Relaxed structures: P213 PtAl(100) on P42/nmc ZrO2(100)

3 cells of PtAl(100) on 4 of ZrO2(100), with [011] along [010]; the film is strained by +4.4% and +0.7% in the plane and −2.1% along its normal. The learned potential PET-MAD placed the film on the substrate, for up to three pairs of terminations. DFT then relaxed up to 6 Å on each side of the interface, with the rest of the substrate held and the rest of the film rigid, and the same atoms of each slab alone.

The interface (30 Al, 88 O, 30 Pt and 44 Zr atoms), relaxed in r2SCAN+rVV10:
192
Lattice="-7.1917 0 0 -3.5958 -10.4024 0 0 0 44.8" pbc="T T F"
O -8.991 -9.426 7.177
O -5.395 -9.426 7.177
O -8.99 -6.974 7.232
O -5.395 -6.974 7.232
O -5.395 -4.224 7.177
O -1.799 -4.224 7.177
O -5.395 -1.773 7.232
O -1.799 -1.773 7.232
Zr -7.192 -8.295 7.516
Zr -3.596 -8.295 7.516
Zr -7.192 -3.094 7.516
Zr -3.596 -3.094 7.516
Zr -8.989 -5.644 8.782
Zr -5.393 -5.644 8.782
Zr -5.393 -0.442 8.782
Zr -1.797 -0.442 8.782
O -7.19 -9.653 9.036
O -3.594 -9.653 9.036
O -7.19 -4.452 9.036
O -3.594 -4.452 9.036
O -7.193 -7.013 9.069
O -3.597 -7.013 9.069
O -7.193 -1.812 9.069
O -3.597 -1.812 9.069
O -8.992 -6.217 10.846
O -5.396 -6.217 10.846
O -5.396 -1.016 10.846
O -1.8 -1.016 10.846
O -8.989 -8.805 11
O -5.393 -8.805 11
Zr -7.189 -7.856 11.003
Zr -3.593 -7.856 11.003
O -5.393 -3.604 11
O -1.797 -3.604 11
Zr -7.189 -2.655 11.003
Zr -3.593 -2.655 11.003
O -7.192 -9.361 12.688
O -3.596 -9.361 12.688
O -7.192 -6.761 12.688
O -3.596 -6.761 12.688
Zr -5.394 -5.201 12.688
Zr -1.798 -5.201 12.688
O -7.192 -4.16 12.688
O -3.596 -4.16 12.688
O -7.192 -1.56 12.688
O -3.596 -1.56 12.688
Zr -5.394 0 12.688
Zr -1.798 0 12.688
O -8.99 -8.843 14.486
O -5.394 -8.843 14.486
Zr -7.192 -7.802 14.486
Zr -3.596 -7.802 14.486
O -8.99 -6.242 14.486
O -5.394 -6.242 14.486
O -5.394 -3.642 14.486
O -1.798 -3.642 14.486
Zr -7.192 -2.601 14.486
Zr -3.596 -2.601 14.486
O -5.394 -1.041 14.486
O -1.798 -1.041 14.486
O -7.192 -9.361 16.284
O -3.596 -9.361 16.284
O -7.192 -6.761 16.284
O -3.596 -6.761 16.284
Zr -5.394 -5.201 16.284
Zr -1.798 -5.201 16.284
O -7.192 -4.16 16.284
O -3.596 -4.16 16.284
O -7.192 -1.56 16.284
O -3.596 -1.56 16.284
Zr -5.394 0 16.284
Zr -1.798 0 16.284
O -8.99 -8.843 18.082
O -5.394 -8.843 18.082
Zr -7.192 -7.802 18.082
Zr -3.596 -7.802 18.082
O -8.99 -6.242 18.082
O -5.394 -6.242 18.082
O -5.394 -3.642 18.082
O -1.798 -3.642 18.082
Zr -7.192 -2.601 18.082
Zr -3.596 -2.601 18.082
O -5.394 -1.041 18.082
O -1.798 -1.041 18.082
O -7.192 -9.361 19.88
O -3.596 -9.361 19.88
O -7.192 -6.761 19.88
O -3.596 -6.761 19.88
Zr -5.394 -5.201 19.88
Zr -1.798 -5.201 19.88
O -7.192 -4.16 19.88
O -3.596 -4.16 19.88
O -7.192 -1.56 19.88
O -3.596 -1.56 19.88
Zr -5.394 0 19.88
Zr -1.798 0 19.88
O -8.988 -8.825 21.559
Zr -7.207 -7.82 21.639
Zr -3.582 -7.834 21.627
O -5.405 -6.25 21.639
O -5.384 -3.615 21.609
Zr -7.202 -2.623 21.64
O -1.806 -1.013 21.641
O -8.992 -6.254 21.679
O -1.803 -3.642 21.675
Zr -3.578 -2.599 21.663
O -5.399 -8.866 21.808
O -5.373 -1.045 21.752
O -7.129 -6.754 23.444
O -3.683 -6.761 23.424
O -7.121 -4.161 23.419
O -3.457 -9.369 23.541
Zr -5.411 -5.348 23.514
O -3.679 -4.173 23.503
O -3.382 -1.57 23.513
O -7.357 -1.531 23.466
O -7.333 -9.363 23.573
Zr -8.996 -5.296 23.568
Zr -5.384 -0.18 23.626
Zr -1.814 -0.081 23.594
O -5.397 -9.02 25.105
Zr -3.615 -7.903 25.11
O -9.01 -6.588 25.112
O -1.77 -3.872 25.094
Zr -7.216 -2.777 25.083
O -5.354 -1.54 25.079
Zr -7.181 -7.883 25.182
Zr -3.61 -2.839 25.201
O -5.415 -6.5 25.331
O -5.434 -4.065 25.451
O -9.033 -9.022 25.642
O -1.778 -1.403 25.559
Al -5.247 -5.349 26.836
Pt -2.886 -6.255 27.447
Al -1.651 -1.552 27.375
Al -8.882 -8.793 27.462
Pt -6.423 -9.607 27.643
Pt -6.465 -2.755 27.7
Pt -7.131 -6.818 28.112
Pt -3.521 -3.346 28.093
Al -8.317 -4.448 28.177
Al -4.63 -0.996 28.243
Al -4.658 -7.875 28.275
Pt -10.733 -10.309 28.374
Al -3.62 -5.529 29.7
Pt -5.988 -4.582 29.709
Al -7.208 -8.944 29.834
Pt -9.598 -7.944 29.804
Pt -2.446 -1.04 29.815
Al -7.266 -2.064 29.878
Al -7.851 -6.17 30.573
Pt -1.833 -3.832 30.628
Al -4.288 -2.769 30.558
Al -4.271 -9.632 30.657
Pt -5.389 -7.273 30.655
Pt -5.367 -0.367 30.666
Pt -2.885 -6.183 32.136
Al -5.332 -5.116 32.126
Pt -6.482 -9.658 32.159
Al -8.939 -8.585 32.156
Pt -6.468 -2.746 32.161
Al -1.75 -1.677 32.166
Pt -10.75 -10.325 33.012
Al -4.671 -7.949 33.006
Pt -7.154 -6.857 33.012
Al -8.267 -4.481 33.006
Pt -3.558 -3.39 33.012
Al -4.671 -1.014 33.006
Al -7.186 -8.999 34.526
Pt -9.64 -7.946 34.503
Al -3.59 -5.531 34.526
Pt -6.045 -4.478 34.503
Al -7.186 -2.064 34.526
Pt -2.449 -1.011 34.503
Pt -5.369 -7.246 35.314
Pt -1.773 -3.779 35.314
Pt -5.369 -0.311 35.314
Al -4.315 -9.639 35.362
Al -7.91 -6.171 35.362
Al -4.315 -2.704 35.362
Pt -6.53 -9.625 36.905
Pt -2.935 -6.158 36.905
Pt -6.53 -2.69 36.905
Al -8.966 -8.548 37.001
Al -5.37 -5.081 37.001
Al -1.774 -1.613 37.001
Pt -10.728 -10.276 37.609
Al -4.648 -7.981 37.65
Pt -7.132 -6.809 37.609
Al -8.244 -4.514 37.65
Pt -3.536 -3.341 37.609
Al -4.648 -1.047 37.65

The strained slab of P213 PtAl(100) alone (30 Al and 30 Pt atoms), relaxed in r2SCAN+rVV10:
60
Lattice="-7.1917 0 0 -3.5958 -10.4024 0 0 0 24" pbc="T T F"
Al -8.859 -8.636 6.941
Al -5.263 -5.169 6.941
Al -1.667 -1.701 6.941
Pt -6.514 -9.708 6.984
Pt -2.918 -6.241 6.984
Pt -6.514 -2.773 6.984
Al -4.726 -7.957 7.579
Al -8.322 -4.49 7.578
Al -4.726 -1.022 7.579
Pt -3.558 -10.289 7.679
Pt -7.154 -6.822 7.679
Pt -3.558 -3.354 7.679
Al -7.196 -8.99 9.235
Al -3.6 -5.523 9.235
Al -7.196 -2.055 9.235
Pt -9.659 -7.976 9.269
Pt -6.063 -4.509 9.269
Pt -2.468 -1.042 9.269
Al -4.263 -9.677 10.05
Pt -5.362 -7.302 10.059
Al -7.859 -6.209 10.05
Pt -1.766 -3.835 10.059
Al -4.263 -2.742 10.05
Pt -5.362 -0.367 10.059
Pt -6.47 -9.668 11.586
Al -8.917 -8.613 11.595
Pt -2.875 -6.2 11.586
Al -5.321 -5.146 11.595
Pt -6.47 -2.733 11.586
Al -1.725 -1.678 11.595
Pt -10.733 -10.335 12.445
Al -4.654 -7.959 12.439
Pt -7.138 -6.868 12.445
Al -8.25 -4.492 12.439
Pt -3.542 -3.4 12.445
Al -4.654 -1.024 12.439
Pt -9.624 -7.956 13.936
Pt -6.028 -4.489 13.936
Pt -2.432 -1.021 13.936
Al -7.17 -9.009 13.959
Al -3.574 -5.542 13.959
Al -7.17 -2.074 13.959
Pt -5.353 -7.256 14.747
Pt -1.757 -3.789 14.747
Pt -5.353 -0.321 14.747
Al -4.298 -9.649 14.795
Al -7.894 -6.182 14.795
Al -4.298 -2.714 14.795
Pt -6.514 -9.636 16.337
Pt -2.918 -6.168 16.337
Pt -6.514 -2.701 16.337
Al -8.949 -8.559 16.434
Al -5.354 -5.091 16.434
Al -1.758 -1.624 16.434
Pt -10.711 -10.287 17.041
Pt -7.115 -6.819 17.041
Pt -3.52 -3.352 17.041
Al -4.632 -7.992 17.083
Al -8.228 -4.524 17.083
Al -4.632 -1.057 17.083
